Relaxed structures: P4/mmm BaNb7O9(001) on P4/mmm FePd(001)

2 cells of BaNb7O9(001) on 5 of FePd(001), with [1-10] along [120]; the film is strained by +1.8% and +1.8% in the plane and −0.9% along its normal. The learned potential PET-MAD placed the film on the substrate, for up to three pairs of terminations. DFT then relaxed up to 6 Å on each side of the interface, with the rest of the substrate held and the rest of the film rigid, and the same atoms of each slab alone.

The interface (2 Ba, 20 Fe, 14 Nb, 18 O and 20 Pd atoms), relaxed in r2SCAN+rVV10:
74
Lattice="2.6999 5.3998 0 -5.3998 2.6999 0 0 0 38.4" pbc="T T F"
Pd -1.35 1.35 6.571
Pd -4.05 4.05 6.571
Pd -1.35 4.05 6.571
Pd 1.35 4.05 6.571
Pd -1.35 6.75 6.571
Fe 0 0 8.432
Fe -2.7 2.7 8.432
Fe 0 2.7 8.432
Fe -2.7 5.4 8.432
Fe 0 5.4 8.432
Pd -1.35 1.35 10.293
Pd -4.05 4.05 10.293
Pd -1.35 4.05 10.293
Pd 1.35 4.05 10.293
Pd -1.35 6.75 10.293
Fe 0 0 12.153
Fe -2.7 2.7 12.153
Fe 0 2.7 12.153
Fe -2.7 5.4 12.153
Fe 0 5.4 12.153
Pd -1.35 1.35 14.014
Pd -4.05 4.05 14.014
Pd -1.35 4.05 14.014
Pd 1.35 4.05 14.014
Pd -1.35 6.75 14.014
Fe 0 0 15.886
Fe -0.006 2.721 15.869
Fe -2.694 2.778 15.86
Fe -0.006 5.322 15.86
Fe -2.694 5.379 15.869
Pd -1.393 1.382 17.611
Pd -1.307 6.718 17.61
Pd 1.308 3.996 17.757
Pd -4.007 4.103 17.758
Pd -1.35 4.05 17.982
Fe 0.001 0 19.184
Fe -0.344 2.33 19.737
Fe -2.947 2.642 19.703
Fe 0.248 5.456 19.704
Fe -2.355 5.771 19.737
Nb 0 0.001 21.651
O -0.501 2.089 21.697
O -3.309 3.22 21.661
Nb -1.35 4.05 21.694
O 0.61 4.88 21.661
O -2.198 6.012 21.697
Nb -0.655 2.033 23.741
Nb -3.368 3.357 23.724
Nb 0.67 4.745 23.723
Nb -2.044 6.065 23.741
O -2.7 1.35 23.785
O 1.35 2.7 23.795
Nb -0.001 0.001 25.817
O -0.667 2.029 25.841
O -3.372 3.364 25.835
Nb -1.351 4.051 25.821
O 0.672 4.734 25.835
O -2.033 6.074 25.841
O -2.706 1.354 27.883
Nb -0.675 2.018 27.948
O 1.344 2.704 27.883
Nb -3.373 3.383 27.948
Nb 0.677 4.733 27.948
Nb -2.025 6.068 27.948
Nb -0.004 0.007 29.924
Nb -1.354 4.057 29.924
O -0.676 2.032 30.044
O -3.382 3.381 30.042
O 0.668 4.731 30.042
O -2.026 6.082 30.044
Ba -2.701 1.359 31.804
Ba 1.349 2.709 31.804
O -1.369 4.056 31.944
O 2.681 5.406 31.944

The strained slab of P4/mmm BaNb7O9(001) alone (2 Ba, 14 Nb and 18 O atoms), relaxed in r2SCAN+rVV10:
34
Lattice="2.6999 5.3998 0 -5.3998 2.6999 0 0 0 24" pbc="T T F"
O -0.678 2.028 6.905
O -3.378 3.378 6.905
O 0.672 4.728 6.904
O -2.028 6.078 6.904
Nb -0.002 0.005 7.013
Nb -1.353 4.056 7.014
Nb -0.677 2.027 8.915
Nb -3.378 3.379 8.915
Nb 0.672 4.729 8.915
Nb -2.027 6.077 8.915
O -2.703 1.354 9.029
O 1.347 2.704 9.029
Nb -0.005 0.005 11.064
O -0.679 2.03 11.057
O -3.378 3.377 11.056
Nb -1.355 4.055 11.065
O 0.671 4.728 11.056
O -2.029 6.081 11.056
O -2.709 1.358 13.089
O 1.341 2.708 13.089
Nb -0.678 2.021 13.155
Nb -3.377 3.386 13.155
Nb 0.673 4.736 13.155
Nb -2.028 6.071 13.155
Nb -0.007 0.011 15.131
Nb -1.358 4.061 15.131
O -3.385 3.385 15.249
O 0.665 4.734 15.249
O -0.68 2.035 15.251
O -2.03 6.085 15.251
Ba -2.704 1.362 17.011
Ba 1.346 2.712 17.011
O -1.372 4.059 17.151
O 2.678 5.409 17.151

The interface (2 Ba, 20 Fe, 14 Nb, 18 O and 20 Pd atoms), relaxed in r2SCAN+rVV10:
74
Lattice="2.6999 5.3998 0 -5.3998 2.6999 0 0 0 40.32" pbc="T T F"
Fe 0 0 7.251
Fe -2.7 2.7 7.251
Fe 0 2.7 7.251
Fe -2.7 5.4 7.251
Fe 0 5.4 7.251
Pd -1.35 1.35 9.112
Pd -4.05 4.05 9.112
Pd -1.35 4.05 9.112
Pd 1.35 4.05 9.112
Pd -1.35 6.75 9.112
Fe 0 0 10.973
Fe -2.7 2.7 10.973
Fe 0 2.7 10.973
Fe -2.7 5.4 10.973
Fe 0 5.4 10.973
Pd -1.35 1.35 12.833
Pd -4.05 4.05 12.833
Pd -1.35 4.05 12.833
Pd 1.35 4.05 12.833
Pd -1.35 6.75 12.833
Fe 0 0 14.694
Fe -2.7 2.7 14.694
Fe 0 2.7 14.694
Fe -2.7 5.4 14.694
Fe 0 5.4 14.694
Pd -4.051 4.047 16.542
Pd 1.352 4.05 16.55
Pd -1.353 1.353 16.551
Pd -1.348 4.051 16.559
Pd -1.352 6.748 16.555
Fe -2.725 2.718 18.425
Fe 0.016 2.683 18.398
Fe -2.707 5.385 18.429
Fe 0.023 5.414 18.424
Fe 2.688 5.397 18.431
Pd -1.345 1.35 20.226
Pd -1.356 4.042 20.19
Pd 1.342 4.059 20.227
Pd -1.353 6.744 20.214
Pd -4.049 4.055 20.251
O -1.86 2.095 22.733
O -4.549 3.434 22.723
Nb -2.521 4.118 22.724
O -0.499 4.798 22.74
Nb 1.523 5.461 22.724
O -3.188 6.136 22.732
Nb -1.847 2.084 24.732
Nb -4.549 3.44 24.732
Nb -0.496 4.792 24.737
Nb -3.199 6.14 24.737
O 0.177 2.764 24.829
O -1.174 6.816 24.832
O -1.849 2.092 26.875
O -4.55 3.439 26.873
Nb -2.526 4.116 26.869
O -0.499 4.788 26.878
Nb 1.525 5.467 26.864
O -3.2 6.142 26.876
O 0.169 2.769 28.905
O -1.181 6.819 28.905
Nb -1.849 2.083 28.971
Nb -4.548 3.447 28.97
Nb -0.498 4.797 28.97
Nb -3.199 6.133 28.971
Nb -2.529 4.122 30.946
Nb 1.521 5.472 30.946
O -1.851 2.097 31.067
O -4.556 3.446 31.064
O -0.506 4.796 31.064
O -3.201 6.147 31.067
Ba 0.175 2.773 32.826
Ba -1.175 6.823 32.826
O -2.544 4.12 32.966
O 1.506 5.47 32.966
